Relaxed structures: Cmc21 Mg2PN3(100) on P42/mnm MgF2(101)

1 cell of Mg2PN3(100) on 1 of MgF2(101), with [001] along [010]; the film is strained by −2.1% and −2.5% in the plane and +1.8% along its normal. The learned potential PET-MAD placed the film on the substrate, for up to three pairs of terminations. DFT then relaxed up to 6 Å on each side of the interface, with the rest of the substrate held and the rest of the film rigid, and the same atoms of each slab alone.

The interface (32 F, 32 Mg, 24 N and 8 P atoms), relaxed in r2SCAN+rVV10:
96
Lattice="4.5863 0 0 0 5.495 0 0 0 51.84" pbc="T T F"
F 0.908 2.258 6.71
F 1.381 5.004 6.708
Mg 0.13 0.723 7.497
Mg 2.162 3.471 7.496
F 3.187 1.837 8.162
F 3.69 4.585 8.164
F 0.902 0.598 9.287
F 1.39 3.345 9.287
Mg 2.314 1.75 9.997
Mg 4.566 4.497 9.997
F 3.191 0.156 10.762
F 3.689 2.903 10.762
F 1.388 1.682 11.772
F 0.905 4.429 11.772
Mg 2.293 0.093 12.537
Mg 0 2.84 12.537
F 3.682 1.252 13.302
F 3.198 3.999 13.302
F 1.388 0.015 14.298
F 0.905 2.762 14.298
Mg 0 1.173 15.063
Mg 2.293 3.921 15.063
F 3.198 2.332 15.828
F 3.682 5.08 15.828
F 0.905 1.095 16.824
F 1.388 3.842 16.824
Mg 2.293 2.254 17.589
Mg 0 5.001 17.589
F 3.198 0.665 18.354
F 3.682 3.413 18.354
F 1.388 2.175 19.351
F 0.905 4.923 19.351
Mg 2.293 0.587 20.115
Mg 0 3.334 20.115
F 3.722 1.71 20.866
F 3.154 4.457 20.853
F 1.462 0.564 21.934
F 0.842 3.294 21.925
Mg 2.303 4.408 22.639
Mg 4.57 1.651 22.66
F 3.065 2.723 23.339
F 3.844 5.426 23.321
F 1.519 4.409 24.5
F 0.691 1.695 24.569
Mg 2.309 2.744 25.172
Mg 4.546 5.425 25.208
F 2.836 0.88 25.452
F 3.993 3.626 25.706
Mg 0.032 2.531 27.204
Mg 2.385 0.644 27.3
N 4.543 0.48 27.393
N 2.108 2.668 27.405
P 2.475 3.404 28.794
N 4.129 3.685 28.808
N 1.855 4.935 28.848
P 0.209 5.212 28.797
N 4.442 0.475 30.183
N 2.159 2.635 30.185
Mg 0.044 2.499 30.424
Mg 2.344 0.621 30.453
Mg 2.339 3.36 32.117
Mg 0.045 5.241 32.116
N 4.451 3.225 32.365
N 2.155 5.375 32.367
P 2.483 0.65 33.747
N 4.131 0.924 33.746
N 1.839 2.182 33.748
P 0.189 2.455 33.747
N 4.448 3.228 35.126
N 2.157 5.372 35.125
Mg 2.348 3.356 35.371
Mg 0.055 5.244 35.369
Mg 2.348 0.607 37.056
Mg 0.054 2.497 37.058
N 4.451 0.478 37.3
N 2.155 2.627 37.301
P 2.483 3.398 38.681
N 4.131 3.671 38.681
N 1.839 4.929 38.683
P 0.189 5.203 38.681
N 4.448 0.48 40.06
N 2.157 2.624 40.06
Mg 2.348 0.608 40.306
Mg 0.055 2.497 40.304
Mg 2.345 3.356 41.985
Mg 0.052 5.244 41.987
N 4.454 3.219 42.231
N 2.159 5.381 42.232
P 2.489 0.637 43.633
N 4.14 0.932 43.606
N 1.848 2.174 43.607
P 0.196 2.47 43.634
N 4.477 3.223 45.03
N 2.184 5.38 45.03
Mg 2.38 3.374 45.158
Mg 0.086 5.231 45.158

The strained slab of Cmc21 Mg2PN3(100) alone (16 Mg, 24 N and 8 P atoms), relaxed in r2SCAN+rVV10:
48
Lattice="4.5863 0 0 0 5.495 0 0 0 32" pbc="T T F"
Mg 2.378 0.624 7.053
Mg 0.084 2.479 7.052
N 4.474 0.466 7.17
N 2.181 2.637 7.17
P 2.487 3.389 8.573
N 4.138 3.674 8.602
N 1.845 4.924 8.602
P 0.194 5.209 8.573
N 4.448 0.467 9.972
N 2.155 2.636 9.972
Mg 2.337 0.61 10.227
Mg 0.044 2.492 10.226
Mg 2.337 3.359 11.908
Mg 0.044 5.239 11.907
N 4.449 3.224 12.153
N 2.154 5.373 12.154
P 2.481 0.649 13.534
N 4.129 0.923 13.533
N 1.837 2.181 13.535
P 0.187 2.454 13.534
N 4.446 3.227 14.913
N 2.155 5.371 14.913
Mg 2.346 3.355 15.158
Mg 0.053 5.243 15.156
Mg 2.346 0.606 16.843
Mg 0.052 2.496 16.845
N 4.449 0.477 17.087
N 2.154 2.626 17.088
P 2.481 3.397 18.468
N 4.129 3.67 18.468
N 1.837 4.928 18.47
P 0.187 5.202 18.468
N 4.446 0.479 19.847
N 2.155 2.623 19.847
Mg 2.346 0.607 20.093
Mg 0.053 2.495 20.091
Mg 2.344 3.355 21.772
Mg 0.05 5.243 21.774
N 4.452 3.218 22.019
N 2.157 5.38 22.019
P 2.487 0.635 23.42
N 4.138 0.931 23.393
N 1.846 2.173 23.394
P 0.195 2.469 23.421
N 4.475 3.222 24.817
N 2.182 5.379 24.817
Mg 2.378 3.373 24.945
Mg 0.085 5.23 24.945
